Computed properties of TiMnV4Mo2 (Pmmn)

TiMnV4Mo2 was derived from TiV2Mo (Immm; itself a constructed crystal) by making a 2 + 2 superlattice of Ti and Mn (001) planes (on the ordered crystal's own axes).

VASP relaxed the cell in r2SCAN, with PBE PAW potentials (Ti_sv, V_sv, Mn_pv, Mo_sv), a 500 eV cutoff, Gaussian smearing of 0.1 eV. A copy was also relaxed with PBEsol (VASP) and the machine-learned potential PET-OMat-S.

Computing times, on virtual CPUs of a shared Intel Xeon server
Method | k-points | One run
r2SCAN (VASP) | 10×7×2 | 6.1 min on 16 CPUs
PBEsol (VASP) | 10×7×2 | 4.2 min on 16 CPUs
PET-OMat-S | n/a | under 1 s on 1 CPU
One run is the wall time to compute the 16-atom cell from scratch, at fixed geometry with those k-points, plus any analysis of its bands, orbitals and charges, which differs between methods.

The properties listed below are for a state with no moment on Mn. The formation energy's elemental references include antiferromagnetic fcc Mn. The density of states is a broadened average over interpolated bands, and can be 20% or more from the value at the Fermi level itself.

The crystal is orthorhombic (Pmmn). Its primitive cell in extended XYZ format, in Å:
16
Lattice="0 -3.0172 0 -4.3821 0 0 0 0 -16.7868" pbc="T T T"
Mn 0 0 -16.708
Mn -2.191 -1.509 -12.669
Ti 0 0 -8.47
Ti -2.191 -1.509 -4.12
V 0 -1.509 -14.756
V 0 -1.509 -6.164
V -2.191 0 -1.886
V -2.191 0 -10.656
V -2.191 0 -14.62
V -2.191 0 -6.426
V 0 -1.509 -1.934
V 0 -1.509 -10.704
Mo -2.191 -1.509 -16.708
Mo -2.191 -1.509 -8.494
Mo 0 0 -4.096
Mo 0 0 -12.669

Property | r2SCAN | PBEsol | PET-OMat-S
Formation energy (eV/atom) | −0.022 | −0.081 | −0.070
Volume per atom (Å³) | 13.87 | 13.51 | 14.01
Bulk modulus (GPa) | n/a | n/a | 184
Density of states within 0.4 eV of E_F (states/eV per atom) | 1.02 | 1.06 | n/a

It has no band gap in r2SCAN.

At 0 K, PET-OMat-S finds no imaginary vibration in a supercell of 64 atoms.